Relaxed structures from a DFT study of interstitial Cu at the coherent twin boundary on (111) in BN (F-43m)

They can include metastable forms and reference structures, such as a clean host or a free molecule. Learned potentials proposed many of the starting structures, and made any amorphous part.

A guest at one site (B192CuN192, charge +1), relaxed in r2SCAN:
385
Lattice="7.6573 -4.4209 0 0 8.8419 0 0 0 33.382" pbc="T T T"
N 3.835 -2.208 1.531
N 6.387 -2.208 1.531
N 0.006 0.003 1.531
N 2.559 0.003 1.531
N 5.111 0.003 1.531
N 1.282 2.213 1.531
N 3.835 2.213 1.531
N 6.387 2.213 1.531
N 0.006 4.424 1.531
N 2.559 4.423 1.531
N 5.111 4.423 1.531
N 1.282 6.634 1.531
B 5.112 -2.944 2.046
B 1.283 -0.734 2.046
B 3.835 -0.734 2.046
B 6.388 -0.734 2.046
B 0.007 1.477 2.046
B 2.559 1.477 2.046
B 5.112 1.477 2.046
B 1.283 3.687 2.046
B 3.835 3.687 2.046
B 6.388 3.687 2.046
B 0.007 5.898 2.046
B 2.559 5.898 2.046
N 5.114 -2.943 3.609
N 1.285 -0.733 3.61
N 3.838 -0.733 3.61
N 6.39 -0.733 3.609
N 0.009 1.478 3.61
N 2.562 1.478 3.61
N 5.114 1.478 3.609
N 1.285 3.688 3.61
N 3.838 3.688 3.609
N 6.39 3.688 3.61
N 0.009 5.899 3.609
N 2.562 5.899 3.609
B 6.391 -3.679 4.123
B 2.562 -1.469 4.123
B 5.115 -1.469 4.122
B 1.286 0.741 4.123
B 3.839 0.742 4.123
B 6.391 0.742 4.122
B 0.01 2.952 4.123
B 2.562 2.952 4.123
B 5.115 2.952 4.123
B 1.286 5.162 4.123
B 3.839 5.162 4.122
B 0.01 7.373 4.123
N 6.393 -3.678 5.689
N 2.565 -1.468 5.688
N 5.117 -1.468 5.688
N 1.288 0.743 5.689
N 3.841 0.743 5.689
N 6.394 0.743 5.688
N 0.012 2.953 5.689
N 2.565 2.953 5.689
N 5.117 2.953 5.688
N 1.289 5.163 5.689
N 3.841 5.163 5.688
N 0.012 7.374 5.689
B 3.842 -2.205 6.199
B 6.394 -2.204 6.2
B 0.012 0.006 6.2
B 2.566 0.006 6.2
B 5.119 0.007 6.199
B 1.289 2.217 6.2
B 3.842 2.217 6.2
B 6.394 2.217 6.2
B 0.013 4.427 6.199
B 2.566 4.427 6.2
B 5.117 4.427 6.2
B 1.289 6.637 6.2
N 3.845 -2.205 7.766
N 6.396 -2.202 7.768
N 0.014 0.008 7.768
N 2.569 0.007 7.767
N 5.122 0.008 7.766
N 1.291 2.22 7.768
N 3.844 2.219 7.768
N 6.395 2.218 7.768
N 0.015 4.429 7.767
N 2.568 4.429 7.768
N 5.119 4.428 7.768
N 1.291 6.638 7.767
B 5.122 -2.941 8.282
B 1.291 -0.729 8.28
B 3.85 -0.732 8.277
B 6.398 -0.728 8.283
B 0.015 1.483 8.281
B 2.569 1.484 8.281
B 5.119 1.481 8.283
B 1.292 3.696 8.282
B 3.844 3.692 8.285
B 6.394 3.692 8.282
B 0.015 5.903 8.281
B 2.569 5.902 8.281
N 5.126 -2.942 9.867
N 1.294 -0.728 9.86
N 3.858 -0.734 9.854
N 6.401 -0.727 9.869
N 0.016 1.486 9.864
N 2.573 1.486 9.861
N 5.12 1.481 9.868
N 1.294 3.701 9.863
N 3.846 3.694 9.874
N 6.394 3.692 9.865
N 0.015 5.906 9.865
N 2.573 5.903 9.866
B 3.856 -2.207 10.371
B 6.399 -2.199 10.38
B 0.011 0.011 10.369
B 2.587 0.004 10.355
B 5.127 0.007 10.38
B 1.295 2.232 10.368
B 3.846 2.221 10.385
B 6.392 2.218 10.375
B 0.018 4.436 10.379
B 2.571 4.432 10.384
B 5.122 4.429 10.385
B 1.295 6.639 10.37
N 3.861 -2.211 11.946
N 0.008 0.014 11.937
N 2.601 -0.002 11.897
N 1.293 2.239 11.93
N 6.389 2.218 11.947
N 1.298 6.639 11.941
N 6.397 -2.194 11.962
N 5.13 0.009 11.959
N 3.848 2.222 11.965
N 0.017 4.442 11.954
N 2.57 4.433 11.963
N 5.122 4.432 11.968
B 2.603 -1.481 12.411
B 1.31 0.761 12.371
B 7.656 2.948 12.423
B 6.391 -3.66 12.469
B 5.122 -1.46 12.48
B 3.862 0.744 12.463
B 6.397 0.752 12.475
B 0.013 2.976 12.454
B 2.569 2.96 12.473
B 5.121 2.961 12.481
B 1.295 5.167 12.474
B 3.844 5.161 12.481
N 1.486 0.673 13.829
N 7.652 -1.393 14.026
N 2.619 7.324 14.024
N 0.021 7.36 13.996
N 6.343 -3.635 14.068
N 5.105 -1.453 14.071
N 3.884 0.747 14.054
N 6.393 0.769 14.062
N 2.565 2.951 14.055
N 5.127 2.966 14.071
N 1.291 5.167 14.059
N 3.827 5.156 14.067
B 1.379 8.036 14.165
B 2.622 1.47 14.524
B 7.379 -2.672 14.642
B 3.845 -0.721 14.594
B 6.351 -0.67 14.598
B 5.126 1.491 14.592
B 1.294 3.706 14.591
B 3.837 3.689 14.595
B 6.389 3.698 14.591
B 0.02 5.894 14.585
B 2.563 5.875 14.592
B 5.059 5.913 14.604
Cu 0.682 0.359 15.37
N 7.555 -2.672 16.163
N 3.806 -0.738 16.175
N 6.332 -0.685 16.175
N 2.521 1.463 16.157
N 5.081 1.476 16.168
N 7.647 1.466 16.167
N 6.367 3.646 16.207
N 1.284 3.725 16.162
N 3.824 3.68 16.166
N 2.555 5.879 16.171
N 5.077 5.899 16.177
N 1.291 7.983 16.481
B 6.301 -2.154 16.74
B 5.073 0.019 16.705
B 7.636 0.01 16.699
B 3.811 2.21 16.696
B 6.353 2.167 16.71
B 1.248 2.292 16.703
B 2.556 4.425 16.699
B 5.085 4.421 16.715
B 3.806 6.628 16.707
B 2.558 -0.033 16.789
B 1.281 6.545 16.752
B 7.621 4.121 16.951
N 6.344 -2.205 18.285
N 2.559 0.004 18.318
N 5.084 0 18.271
N 7.64 -0.011 18.265
N 1.253 2.21 18.26
N 3.812 2.205 18.261
N 6.366 2.191 18.274
N 2.542 4.409 18.265
N 5.087 4.416 18.269
N 1.264 6.575 18.321
N 3.807 6.626 18.27
N 7.619 4.414 18.359
B 5.077 -1.473 18.809
B 7.633 -1.478 18.799
B 1.273 0.74 18.821
B 3.822 0.738 18.819
B 6.363 0.72 18.801
B 2.54 2.941 18.794
B 5.086 2.938 18.797
B 1.264 5.127 18.821
B 3.808 5.151 18.799
B 6.34 5.163 18.826
B 2.54 7.349 18.824
B 7.643 2.892 18.854
N 2.539 2.938 20.35
N 5.084 -1.477 20.359
N 7.64 -1.483 20.353
N 1.263 0.734 20.362
N 3.82 0.735 20.365
N 6.367 0.725 20.355
N 5.09 2.94 20.35
N 7.641 2.927 20.377
N 1.262 5.134 20.368
N 3.812 5.15 20.353
N 6.356 5.155 20.366
N 2.539 7.357 20.366
B 7.64 -2.952 20.886
B 3.815 -0.742 20.89
B 6.365 -0.746 20.883
B 2.542 1.469 20.887
B 5.093 1.466 20.885
B 7.644 1.452 20.895
B 1.262 3.67 20.886
B 3.813 3.676 20.879
B 6.361 3.676 20.889
B 2.538 5.881 20.888
B 5.084 5.89 20.888
B 1.265 8.096 20.891
N 7.644 -2.954 22.434
N 3.816 -0.743 22.437
N 6.368 -0.745 22.433
N 2.541 1.468 22.435
N 5.095 1.468 22.435
N 7.645 1.462 22.439
N 1.264 3.672 22.436
N 3.816 3.677 22.431
N 6.367 3.677 22.435
N 2.54 5.885 22.436
N 5.089 5.889 22.436
N 1.264 8.098 22.436
B 6.368 -2.217 22.96
B 2.542 -0.006 22.961
B 5.094 -0.006 22.96
B 7.646 -0.01 22.962
B 1.265 2.203 22.961
B 3.818 2.204 22.959
B 6.369 2.203 22.962
B 2.541 4.412 22.959
B 5.091 4.415 22.959
B 7.645 4.415 22.96
B 1.265 6.623 22.961
B 3.816 6.625 22.962
N 6.371 -2.216 24.51
N 2.543 -0.005 24.51
N 5.096 -0.006 24.51
N 7.648 -0.007 24.511
N 1.267 2.204 24.511
N 3.82 2.205 24.509
N 6.372 2.205 24.511
N 2.543 4.414 24.51
N 5.095 4.415 24.509
N 7.647 4.415 24.509
N 1.267 6.625 24.51
N 3.819 6.626 24.511
B 5.096 -1.479 25.038
B 7.649 -1.48 25.039
B 1.267 0.731 25.039
B 3.82 0.732 25.038
B 6.373 0.731 25.039
B 2.544 2.941 25.038
B 5.096 2.942 25.038
B 7.649 2.942 25.038
B 1.268 5.152 25.038
B 3.82 5.152 25.038
B 6.372 5.152 25.038
B 2.544 7.363 25.039
N 5.099 -1.478 26.603
N 7.651 -1.478 26.603
N 1.27 0.733 26.603
N 3.823 0.733 26.603
N 6.375 0.733 26.603
N 2.546 2.943 26.603
N 5.099 2.943 26.603
N 7.651 2.943 26.603
N 1.27 5.153 26.603
N 3.822 5.154 26.603
N 6.375 5.154 26.603
N 2.546 7.364 26.603
B 6.376 -2.214 27.128
B 2.547 -0.004 27.128
B 5.099 -0.004 27.128
B 7.652 -0.004 27.128
B 1.271 2.207 27.128
B 3.823 2.207 27.128
B 6.376 2.207 27.128
B 2.547 4.417 27.128
B 5.099 4.417 27.128
B 7.652 4.417 27.128
B 1.271 6.628 27.128
B 3.823 6.628 27.128
N 6.378 -2.213 28.681
N 2.549 -0.002 28.681
N 5.102 -0.002 28.681
N 7.654 -0.003 28.681
N 1.273 2.208 28.681
N 3.826 2.208 28.681
N 6.378 2.208 28.681
N 2.549 4.418 28.681
N 5.102 4.418 28.681
N 7.654 4.418 28.681
N 1.273 6.629 28.681
N 3.826 6.629 28.681
B 7.655 -2.949 29.202
B 3.826 -0.739 29.202
B 6.379 -0.739 29.202
B 2.55 1.472 29.202
B 5.103 1.472 29.201
B 7.655 1.472 29.201
B 1.274 3.682 29.202
B 3.826 3.682 29.201
B 6.379 3.682 29.201
B 2.55 5.892 29.201
B 5.102 5.892 29.202
B 1.274 8.103 29.201
N 5.105 -2.948 30.758
N 1.276 -0.738 30.758
N 3.829 -0.738 30.758
N 6.381 -0.738 30.758
N 0 1.473 30.758
N 2.552 1.473 30.758
N 5.105 1.473 30.758
N 1.276 3.683 30.758
N 3.829 3.683 30.758
N 6.381 3.683 30.758
N 0 5.894 30.758
N 2.552 5.894 30.758
B 6.382 -3.685 31.276
B 2.553 -1.474 31.276
B 5.106 -1.474 31.276
B 1.277 0.736 31.276
B 3.829 0.736 31.276
B 6.382 0.736 31.276
B 0.001 2.947 31.276
B 2.553 2.947 31.277
B 5.106 2.947 31.276
B 1.277 5.157 31.276
B 3.829 5.157 31.276
B 0.001 7.368 31.276
N 6.384 -3.683 32.835
N 2.555 -1.473 32.835
N 5.108 -1.473 32.835
N 1.279 0.738 32.835
N 3.832 0.738 32.835
N 6.384 0.738 32.835
N 0.003 2.948 32.835
N 2.555 2.948 32.835
N 5.108 2.948 32.835
N 1.279 5.159 32.835
N 3.832 5.159 32.835
N 0.003 7.369 32.835
B 3.832 -2.209 33.352
B 6.385 -2.209 33.352
B 0.004 0.001 33.352
B 2.556 0.001 33.352
B 5.109 0.001 33.352
B 1.28 2.212 33.352
B 3.832 2.212 33.352
B 6.385 2.212 33.352
B 0.004 4.422 33.352
B 2.556 4.422 33.352
B 5.109 4.422 33.352
B 1.28 6.633 33.352

A guest at one site (B192CuN192, charge +1), relaxed in r2SCAN:
385
Lattice="7.6573 -4.4209 0 0 8.8419 0 0 0 33.382" pbc="T T T"
N 7.656 -4.419 1.519
N 3.827 -2.208 1.518
N 6.379 -2.208 1.52
N 2.552 0.002 1.519
N 5.105 0.003 1.52
N 7.656 0 1.52
N 1.276 2.212 1.518
N 3.83 2.213 1.52
N 6.382 2.213 1.518
N 2.552 4.421 1.52
N 5.104 4.424 1.52
N 1.276 6.632 1.519
B 5.101 -2.944 2.029
B 7.655 -2.944 2.028
B 1.276 -0.735 2.027
B 3.829 -0.734 2.028
B 6.38 -0.734 2.031
B 2.553 1.477 2.028
B 5.107 1.477 2.029
B 1.276 3.684 2.028
B 3.829 3.686 2.031
B 6.38 3.687 2.028
B -0.001 5.894 2.028
B 2.552 5.894 2.028
N 5.099 -2.942 3.6
N 7.654 -2.942 3.598
N 1.276 -0.735 3.597
N 3.829 -0.733 3.598
N 6.379 -0.734 3.605
N 2.555 1.479 3.598
N 5.109 1.479 3.6
N 1.276 3.683 3.601
N 3.83 3.687 3.605
N 6.379 3.688 3.598
N 0 5.892 3.599
N 2.552 5.892 3.599
B 6.372 -3.676 4.102
B 5.101 -1.469 4.113
B 7.654 -1.47 4.111
B 1.276 0.744 4.1
B 3.837 0.745 4.102
B 6.381 0.739 4.116
B 7.654 2.944 4.099
B 2.555 2.951 4.111
B 5.108 2.952 4.113
B 1.276 5.151 4.105
B 3.827 5.16 4.116
B 2.554 7.365 4.099
N 6.366 -3.672 5.669
N 5.098 -1.467 5.692
N 7.651 -1.468 5.69
N 1.276 0.747 5.669
N 3.843 0.749 5.669
N 6.381 0.739 5.698
N 7.654 2.94 5.667
N 2.557 2.953 5.69
N 5.11 2.954 5.692
N 1.276 5.144 5.68
N 3.828 5.16 5.698
N 2.555 7.361 5.667
B 2.578 0.01 6.135
B 7.631 4.431 6.135
B 1.276 6.6 6.149
B 6.368 -2.199 6.193
B 5.107 0.005 6.21
B 7.652 0.001 6.213
B 1.276 2.228 6.185
B 3.84 2.222 6.193
B 6.379 2.209 6.209
B 2.557 4.422 6.213
B 5.102 4.426 6.21
B 3.829 6.63 6.209
N 2.603 -0.026 7.676
N 7.606 4.395 7.676
N 1.276 6.575 7.748
N 6.352 -2.187 7.775
N 5.101 0.007 7.795
N 7.65 0.006 7.796
N 3.856 2.234 7.775
N 6.38 2.207 7.795
N 1.276 2.261 7.762
N 2.558 4.427 7.796
N 5.107 4.428 7.795
N 3.828 6.628 7.795
B 1.276 7.999 7.915
B 7.589 -2.85 8.268
B 3.839 -0.749 8.312
B 6.369 -0.716 8.33
B 5.114 1.475 8.331
B 7.643 1.463 8.331
B 2.62 1.571 8.268
B 1.276 3.716 8.327
B 3.84 3.704 8.33
B 6.369 3.672 8.312
B 2.566 5.884 8.331
B 5.095 5.896 8.331
Cu 1.276 0.445 9.1
N 5.099 -2.942 9.912
N 3.821 -0.74 9.918
N 6.365 -0.725 9.913
N 5.109 1.479 9.912
N 7.653 1.462 9.914
N 1.276 3.706 9.914
N 3.843 3.696 9.913
N 6.387 3.681 9.918
N 2.555 5.883 9.914
N 7.609 -2.876 9.951
N 2.6 1.545 9.951
N 1.276 7.995 10.247
B 6.385 2.202 10.449
B 3.824 6.623 10.449
B 6.348 -2.186 10.465
B 5.101 0.009 10.45
B 7.646 0.004 10.451
B 3.861 2.235 10.465
B 1.276 2.281 10.489
B 2.562 4.425 10.451
B 5.107 4.43 10.45
B 1.276 6.564 10.508
B 2.596 -0.075 10.581
B 7.613 4.346 10.581
N 6.368 -2.204 12.02
N 5.104 0.003 12.012
N 7.653 -0.006 12.012
N 1.276 2.218 12.023
N 3.841 2.217 12.02
N 6.384 2.207 12.012
N 2.555 4.415 12.012
N 5.105 4.424 12.012
N 3.825 6.628 12.012
N 2.579 0.006 12.08
N 7.629 4.427 12.08
N 1.276 6.583 12.068
B 5.098 -1.471 12.547
B 7.647 -1.471 12.549
B 6.381 0.734 12.542
B 2.561 2.95 12.549
B 5.11 2.95 12.547
B 3.827 5.155 12.542
B 1.276 0.742 12.57
B 3.845 0.745 12.57
B 7.655 2.926 12.576
B 1.276 5.136 12.568
B 6.363 5.166 12.57
B 2.554 7.347 12.576
N 5.1 -1.473 14.1
N 7.654 -1.476 14.1
N 1.276 0.739 14.11
N 3.838 0.741 14.112
N 6.382 0.735 14.098
N 2.555 2.945 14.1
N 5.108 2.948 14.1
N 7.655 2.939 14.114
N 1.276 5.141 14.114
N 3.827 5.155 14.098
N 6.371 5.162 14.112
N 2.554 7.36 14.114
B 7.652 -2.946 14.634
B 3.831 -0.738 14.635
B 6.379 -0.738 14.627
B 2.556 1.475 14.634
B 5.109 1.475 14.632
B 1.276 3.677 14.634
B 3.83 3.683 14.627
B 6.378 3.683 14.635
B -0.001 5.886 14.635
B 2.552 5.886 14.635
B 5.099 5.896 14.632
B 1.276 8.101 14.635
N 7.655 -2.948 16.182
N 3.829 -0.738 16.182
N 6.38 -0.739 16.179
N 2.553 1.473 16.182
N 5.107 1.474 16.182
N 7.657 1.469 16.183
N 1.276 3.678 16.183
N 3.829 3.682 16.179
N 6.38 3.683 16.182
N 2.552 5.89 16.183
N 5.101 5.895 16.182
N 1.276 8.103 16.182
B 6.379 -2.211 16.706
B 2.553 -0.001 16.707
B 5.105 -0.001 16.706
B 7.656 -0.004 16.706
B 1.276 2.208 16.708
B 3.83 2.209 16.706
B 6.381 2.209 16.708
B 2.552 4.417 16.706
B 5.103 4.42 16.706
B 7.656 4.42 16.707
B 1.276 6.628 16.707
B 3.827 6.63 16.708
N 6.38 -2.212 18.257
N 2.552 -0.001 18.258
N 5.105 -0.001 18.257
N 1.276 2.208 18.258
N 3.829 2.209 18.257
N 6.381 2.209 18.258
N -0.001 4.418 18.257
N 2.552 4.418 18.257
N 5.104 4.42 18.257
N 1.276 6.629 18.258
N 3.828 6.63 18.258
N -0.001 8.84 18.258
B 5.104 -1.475 18.781
B 7.656 -1.476 18.781
B 1.276 0.735 18.781
B 3.828 0.736 18.78
B 6.381 0.735 18.781
B 2.552 2.945 18.781
B 5.104 2.946 18.781
B 1.276 5.156 18.781
B 3.828 5.156 18.781
B 6.38 5.157 18.78
B -0.001 7.367 18.781
B 2.552 7.367 18.781
N 5.104 -1.475 20.334
N 1.276 0.735 20.334
N 3.828 0.736 20.334
N 6.381 0.736 20.334
N -0.001 2.946 20.334
N 2.552 2.946 20.334
N 5.104 2.946 20.334
N 1.276 5.156 20.334
N 3.828 5.157 20.334
N 6.38 5.157 20.334
N 0 7.367 20.334
N 2.552 7.367 20.334
B 3.828 -0.738 20.855
B 6.38 -0.738 20.856
B -0.001 1.472 20.856
B 2.552 1.473 20.856
B 5.104 1.473 20.855
B 1.276 3.683 20.855
B 3.828 3.683 20.856
B 6.38 3.683 20.855
B -0.001 5.893 20.855
B 2.552 5.893 20.855
B 5.104 5.894 20.855
B 1.276 8.104 20.856
N 3.828 -0.738 22.411
N 6.38 -0.738 22.411
N -0.001 1.473 22.411
N 2.552 1.473 22.411
N 5.104 1.473 22.411
N 1.276 3.683 22.411
N 3.828 3.683 22.411
N 6.38 3.683 22.411
N -0.001 5.894 22.411
N 2.552 5.894 22.411
N 5.104 5.894 22.411
N 1.276 8.104 22.411
B 6.38 -2.211 22.93
B 2.552 -0.001 22.93
B 5.104 -0.001 22.93
B 1.276 2.21 22.93
B 3.828 2.21 22.93
B 6.38 2.21 22.93
B -0.001 4.42 22.93
B 2.552 4.42 22.93
B 5.104 4.42 22.93
B 1.276 6.631 22.93
B 3.828 6.631 22.93
B -0.001 8.841 22.93
N 3.828 -2.211 24.487
N 6.38 -2.211 24.487
N -0.001 0 24.487
N 2.552 0 24.487
N 5.104 0 24.487
N 1.276 2.21 24.487
N 3.828 2.21 24.487
N 6.38 2.21 24.487
N -0.001 4.421 24.487
N 2.552 4.421 24.487
N 5.104 4.421 24.487
N 1.276 6.631 24.487
B 6.38 -3.684 25.01
B 2.552 -1.474 25.01
B 5.104 -1.474 25.01
B 1.276 0.737 25.01
B 3.828 0.737 25.01
B 6.38 0.737 25.01
B -0.001 2.947 25.01
B 2.552 2.947 25.01
B 5.104 2.947 25.01
B 1.276 5.158 25.01
B 3.828 5.158 25.01
B -0.001 7.368 25.01
N 6.38 -3.684 26.582
N 2.552 -1.473 26.582
N 5.104 -1.473 26.582
N 1.276 0.737 26.582
N 3.828 0.737 26.582
N 6.38 0.737 26.582
N -0.001 2.947 26.582
N 2.552 2.947 26.582
N 5.104 2.947 26.582
N 1.276 5.158 26.582
N 3.828 5.158 26.582
N -0.001 7.368 26.582
B 3.828 -2.21 27.101
B 6.38 -2.21 27.101
B -0.001 0 27.101
B 2.552 0 27.101
B 5.104 0 27.101
B 1.276 2.211 27.101
B 3.828 2.211 27.101
B 6.38 2.211 27.101
B -0.001 4.421 27.101
B 2.552 4.421 27.101
B 5.104 4.421 27.101
B 1.276 6.632 27.101
N 3.828 -2.21 28.662
N 6.38 -2.21 28.662
N -0.001 0.001 28.662
N 2.552 0.001 28.662
N 5.104 0.001 28.662
N 1.276 2.211 28.662
N 3.828 2.211 28.662
N 6.38 2.211 28.662
N -0.001 4.422 28.662
N 2.552 4.422 28.662
N 5.104 4.422 28.662
N 1.276 6.632 28.662
B 5.104 -2.947 29.177
B 1.276 -0.736 29.177
B 3.828 -0.736 29.177
B 6.38 -0.736 29.177
B -0.001 1.474 29.177
B 2.552 1.474 29.177
B 5.104 1.474 29.177
B 1.276 3.685 29.177
B 3.828 3.685 29.177
B 6.38 3.685 29.177
B -0.001 5.895 29.177
B 2.552 5.895 29.177
N 5.104 -2.946 30.741
N 1.276 -0.736 30.741
N 3.828 -0.736 30.741
N 6.38 -0.736 30.741
N -0.001 1.475 30.741
N 2.552 1.475 30.741
N 5.104 1.475 30.741
N 1.276 3.685 30.741
N 3.828 3.685 30.741
N 6.38 3.685 30.741
N -0.001 5.896 30.741
N 2.552 5.896 30.741
B 6.38 -3.683 31.254
B 2.552 -1.472 31.254
B 5.104 -1.472 31.254
B 1.276 0.738 31.254
B 3.828 0.738 31.254
B 6.381 0.738 31.254
B -0.001 2.948 31.254
B 2.552 2.948 31.254
B 5.104 2.949 31.254
B 1.276 5.159 31.254
B 3.828 5.159 31.254
B 0 7.369 31.254
N 6.38 -3.682 32.821
N 2.552 -1.472 32.821
N 5.104 -1.472 32.821
N 7.656 -1.472 32.821
N 1.276 0.738 32.821
N 3.828 0.739 32.821
N 6.381 0.738 32.821
N 2.552 2.949 32.821
N 5.105 2.949 32.821
N 1.276 5.159 32.821
N 3.828 5.159 32.821
N 0 7.37 32.821
B 3.827 -2.209 33.332
B 6.38 -2.208 33.332
B -0.001 0.002 33.332
B 2.552 0.002 33.332
B 5.105 0.002 33.332
B 1.276 2.212 33.332
B 3.829 2.212 33.332
B 6.381 2.212 33.332
B -0.001 4.422 33.332
B 2.552 4.422 33.332
B 5.104 4.423 33.332
B 1.276 6.633 33.332
